Relaxed structures: R-3m Bi4Se3(0001) on Ibam SiSe2(100)

7 cells of Bi4Se3(0001) on 2 of SiSe2(100), with [5-4-10] along [01-1]; the film is strained by +3.5% and −1.6% in the plane and −1.3% along its normal. The learned potential PET-MAD placed the film on the substrate, for up to three pairs of terminations. DFT then relaxed up to 6 Å on each side of the interface, with the rest of the substrate held and the rest of the film rigid, and the same atoms of each slab alone.

The interface (28 Bi, 69 Se and 24 Si atoms), relaxed in r2SCAN+rVV10:
121
Lattice="5.8508 9.6415 0 -5.8508 9.6415 0 0 0 44.8" pbc="T T F"
Se 0.01 3.614 6.641
Se 0.01 13.256 6.641
Se -2.918 6.03 6.659
Se 2.932 6.03 6.659
Si -1.452 4.814 7.913
Si 1.473 4.811 7.915
Si -1.452 14.456 7.913
Si 1.473 14.452 7.915
Se 0.011 6.028 9.173
Se -2.913 13.224 9.159
Se 2.938 13.224 9.159
Se 0.011 15.669 9.173
Se -0.002 1.191 9.711
Se -2.926 8.455 9.707
Se 2.924 8.455 9.707
Se -0.002 10.833 9.711
Si -4.389 9.642 10.994
Si -1.464 9.641 10.995
Si 1.462 9.642 10.994
Si 4.387 9.641 10.995
Se 0 8.445 12.271
Se -2.925 10.838 12.271
Se 2.925 10.838 12.271
Se 0 18.087 12.271
Se 0 3.625 12.71
Se -2.925 6.017 12.71
Se 2.925 6.017 12.71
Se 0 13.266 12.71
Si -1.463 4.821 13.992
Si 1.463 4.821 13.992
Si -1.463 14.462 13.992
Si 1.463 14.462 13.992
Se 0 6.017 15.275
Se -2.925 13.266 15.275
Se 2.925 13.266 15.275
Se 0 15.659 15.275
Se 0 1.196 15.713
Se -2.925 8.445 15.713
Se 2.925 8.445 15.713
Se 0 10.838 15.713
Si -4.388 9.642 16.996
Si -1.463 9.642 16.996
Si 1.463 9.642 16.996
Si 4.388 9.642 16.996
Se 0 8.445 18.279
Se -2.925 10.838 18.279
Se 2.925 10.838 18.279
Se 0 18.087 18.279
Se 0 3.625 18.717
Se -2.925 6.017 18.717
Se 2.925 6.017 18.717
Se 0 13.266 18.717
Si -1.463 4.822 19.999
Si 1.462 4.822 20.001
Si -1.463 14.461 19.998
Si 1.463 14.462 19.996
Se -0.001 6.006 21.293
Se -2.927 13.278 21.291
Se 2.925 13.277 21.286
Se -0.001 15.649 21.283
Se 0.014 1.191 21.71
Se -2.88 8.392 21.809
Se 2.853 8.438 21.753
Se -0.041 10.945 21.849
Si -4.408 9.598 22.998
Si 4.376 9.636 22.956
Si 1.455 9.706 23.044
Si -1.479 9.671 23.09
Se 2.983 10.928 24.22
Se -0.052 17.989 24.188
Se -3.012 10.828 24.327
Se 0.021 8.509 24.367
Bi 1.375 4.815 27.312
Bi -2.015 7.559 27.335
Bi 2.239 8.918 27.34
Bi -1.087 11.729 27.324
Bi -5.323 10.371 27.354
Bi 3.064 13.138 27.357
Bi -0.294 15.82 27.356
Bi 0.489 7.13 29.012
Bi 4.71 8.514 29.043
Bi -2.817 9.918 29.005
Bi 1.384 11.264 29.013
Bi -2.013 14.019 29.039
Bi -0.323 3.041 29.063
Bi 2.16 15.413 29.087
Se -1.256 5.355 31.54
Se 2.921 6.729 31.533
Se -4.596 8.113 31.538
Se -0.418 9.486 31.535
Se 3.763 10.863 31.537
Se -3.763 12.239 31.538
Se 0.416 13.612 31.536
Bi 0.4 0.78 33.036
Bi 1.236 4.912 33.036
Bi -2.107 7.667 33.036
Bi 2.072 9.045 33.036
Bi -1.271 11.799 33.036
Bi 2.908 13.177 33.036
Bi -0.435 15.931 33.036
Se -0.476 3.108 34.834
Se 0.36 7.24 34.834
Se 4.539 8.618 34.834
Se -2.984 9.995 34.834
Se 1.196 11.372 34.834
Se -2.148 14.127 34.834
Se 2.031 15.504 34.834
Bi -1.351 5.433 36.712
Bi 2.828 6.811 36.712
Bi -4.694 8.188 36.712
Bi -0.515 9.565 36.712
Bi 3.664 10.943 36.712
Bi -3.859 12.32 36.712
Bi 0.321 13.697 36.712
Se 0.301 0.859 38.148
Se 1.137 4.991 38.148
Se -2.206 7.746 38.148
Se 1.973 9.123 38.148
Se -1.371 11.878 38.148
Se 2.809 13.255 38.148
Se -0.535 16.01 38.148

The strained slab of R-3m Bi4Se3(0001) alone (28 Bi and 21 Se atoms), relaxed in r2SCAN+rVV10:
49
Lattice="5.8508 9.6415 0 -5.8508 9.6415 0 0 0 24" pbc="T T F"
Bi 1.368 4.825 6.607
Bi -1.975 7.579 6.606
Bi 2.204 8.956 6.606
Bi -5.319 10.333 6.606
Bi -1.139 11.711 6.606
Bi 3.04 13.088 6.606
Bi -0.304 15.843 6.606
Bi -0.337 3.01 8.309
Bi 0.499 7.143 8.309
Bi 4.678 8.52 8.309
Bi -2.844 9.897 8.309
Bi 1.335 11.274 8.309
Bi -2.008 14.029 8.309
Bi 2.171 15.406 8.309
Se -1.265 5.351 10.816
Se 2.914 6.728 10.816
Se -4.608 8.105 10.816
Se -0.429 9.483 10.816
Se 3.75 10.86 10.816
Se -3.772 12.238 10.816
Se 0.407 13.615 10.816
Bi 0.39 0.777 12.317
Bi 1.226 4.909 12.317
Bi -2.118 7.664 12.317
Bi 2.062 9.041 12.317
Bi -1.282 11.796 12.317
Bi 2.897 13.173 12.317
Bi -0.446 15.928 12.317
Se -0.486 3.105 14.115
Se 0.349 7.237 14.115
Se 4.529 8.614 14.115
Se -2.994 9.992 14.115
Se 1.185 11.369 14.115
Se -2.158 14.124 14.115
Se 2.021 15.501 14.115
Bi -1.361 5.43 15.993
Bi 2.818 6.807 15.993
Bi -4.705 8.184 15.993
Bi -0.526 9.562 15.993
Bi 3.653 10.939 15.993
Bi -3.869 12.317 15.993
Bi 0.31 13.694 15.993
Se 0.291 0.856 17.43
Se 1.126 4.988 17.43
Se -2.217 7.743 17.43
Se 1.962 9.12 17.43
Se -1.381 11.875 17.43
Se 2.798 13.252 17.43
Se -0.545 16.007 17.43

The interface (28 Bi, 69 Se and 24 Si atoms), relaxed in r2SCAN+rVV10:
121
Lattice="5.8508 9.6415 0 -5.8508 9.6415 0 0 0 44.8" pbc="T T F"
Se 0.01 3.614 6.674
Se -2.918 6.03 6.692
Se 2.932 6.03 6.692
Se 0.01 13.256 6.674
Si -1.452 4.814 7.946
Si 1.473 4.811 7.948
Si -1.452 14.456 7.946
Si 1.473 14.452 7.948
Se 0.011 6.028 9.206
Se -2.913 13.224 9.193
Se 2.938 13.224 9.193
Se 0.011 15.669 9.206
Se -0.002 1.191 9.744
Se -2.926 8.455 9.741
Se 2.924 8.455 9.741
Se -0.002 10.833 9.744
Si -4.389 9.642 11.027
Si -1.464 9.641 11.028
Si 1.462 9.642 11.027
Si 4.387 9.641 11.028
Se 0 8.445 12.304
Se -2.925 10.838 12.304
Se 2.925 10.838 12.304
Se 0 18.087 12.304
Se 0 3.625 12.743
Se -2.925 6.017 12.743
Se 2.925 6.017 12.743
Se 0 13.266 12.743
Si -1.463 4.821 14.025
Si 1.463 4.821 14.025
Si -1.463 14.462 14.025
Si 1.463 14.462 14.025
Se 0 6.017 15.308
Se -2.925 13.266 15.308
Se 2.925 13.266 15.308
Se 0 15.659 15.308
Se 0 1.196 15.747
Se -2.925 8.445 15.747
Se 2.925 8.445 15.747
Se 0 10.838 15.747
Si -4.388 9.642 17.029
Si -1.463 9.642 17.029
Si 1.463 9.642 17.029
Si 4.388 9.642 17.029
Se 0 8.445 18.312
Se -2.925 10.838 18.312
Se 2.925 10.838 18.312
Se 0 18.087 18.312
Se 0 3.625 18.751
Se -2.925 6.017 18.751
Se 2.925 6.017 18.751
Se 0 13.266 18.751
Si -1.462 4.82 20.031
Si 1.464 4.82 20.029
Si -1.463 14.463 20.032
Si 1.464 14.461 20.034
Se 0.001 6.008 21.314
Se -2.925 13.276 21.319
Se 2.927 13.276 21.324
Se 0.001 15.647 21.324
Se -2.978 8.459 21.792
Se 0.053 10.826 21.761
Se -0.025 1.315 21.906
Se 3.004 8.387 21.872
Si -1.446 9.638 23.003
Si 1.471 9.59 23.059
Si -4.367 9.723 23.095
Si 4.4 9.672 23.149
Se -0.031 8.338 24.23
Se -2.833 10.94 24.261
Se 2.864 10.821 24.384
Se 0.059 18.163 24.414
Se 1.449 14.464 27.243
Se -1.018 2.08 27.255
Se -0.234 6.196 27.272
Se 3.911 7.572 27.255
Se -3.551 8.929 27.278
Se 0.576 10.368 27.273
Se -2.737 13.114 27.272
Bi -1.873 4.371 28.707
Bi 2.29 5.758 28.727
Bi -1.06 8.512 28.723
Bi 3.125 9.886 28.695
Bi -4.385 11.27 28.716
Bi -0.207 12.653 28.725
Bi 0.631 16.756 28.709
Se 0.533 3.941 30.586
Se -2.818 6.706 30.578
Se 1.395 8.107 30.588
Se 5.542 9.468 30.572
Se -1.96 10.843 30.593
Se 2.208 12.218 30.589
Se -1.142 14.987 30.599
Bi -1.148 2.139 32.399
Bi -0.312 6.271 32.399
Bi 3.867 7.648 32.399
Bi -3.655 9.025 32.399
Bi 0.524 10.403 32.399
Bi -2.819 13.157 32.399
Bi 1.36 14.535 32.399
Se -2.024 4.466 33.877
Se 2.155 5.843 33.877
Se -1.188 8.598 33.877
Se 2.991 9.975 33.877
Se -4.531 11.353 33.877
Se -0.352 12.73 33.877
Se 0.484 16.862 33.877
Bi 0.407 4.043 36.418
Bi -2.936 6.798 36.418
Bi 1.243 8.175 36.418
Bi 5.422 9.553 36.418
Bi -2.1 10.93 36.418
Bi 2.079 12.307 36.418
Bi -1.265 15.062 36.418
Bi -1.301 2.233 38.145
Bi -0.466 6.365 38.145
Bi 3.713 7.743 38.145
Bi -3.809 9.12 38.145
Bi 0.37 10.497 38.145
Bi -2.973 13.252 38.145
Bi 1.206 14.63 38.145

The strained slab of R-3m Bi4Se3(0001) alone (28 Bi and 21 Se atoms), relaxed in r2SCAN+rVV10:
49
Lattice="5.8508 9.6415 0 -5.8508 9.6415 0 0 0 24" pbc="T T F"
Se -1.057 2.073 6.569
Se -0.222 6.205 6.568
Se 3.957 7.583 6.571
Se -3.564 8.959 6.57
Se 0.615 10.337 6.57
Se -2.73 13.09 6.57
Se 1.451 14.469 6.57
Bi -1.902 4.383 8.006
Bi 2.275 5.759 8.005
Bi -1.066 8.515 8.004
Bi 3.112 9.893 8.009
Bi -4.412 11.27 8.005
Bi -0.232 12.647 8.006
Bi 0.604 16.779 8.007
Se 0.547 3.951 9.885
Se -2.797 6.708 9.884
Se 1.383 8.084 9.885
Se 5.561 9.463 9.886
Se -1.959 10.839 9.884
Se 2.217 12.218 9.885
Se -1.124 14.971 9.884
Bi -1.149 2.13 11.686
Bi -0.313 6.262 11.686
Bi 3.866 7.64 11.686
Bi -3.656 9.017 11.686
Bi 0.523 10.394 11.686
Bi -2.82 13.149 11.686
Bi 1.359 14.527 11.686
Se -2.025 4.457 13.164
Se 2.154 5.835 13.164
Se -1.189 8.59 13.164
Se 2.99 9.967 13.164
Se -4.532 11.344 13.164
Se -0.353 12.722 13.164
Se 0.483 16.854 13.164
Bi 0.406 4.035 15.705
Bi -2.937 6.79 15.705
Bi 1.242 8.167 15.705
Bi 5.421 9.544 15.705
Bi -2.101 10.922 15.705
Bi 2.078 12.299 15.705
Bi -1.266 15.054 15.705
Bi -1.302 2.225 17.432
Bi -0.467 6.357 17.432
Bi 3.713 7.734 17.432
Bi -3.81 9.112 17.432
Bi 0.369 10.489 17.432
Bi -2.974 13.244 17.432
Bi 1.205 14.621 17.432
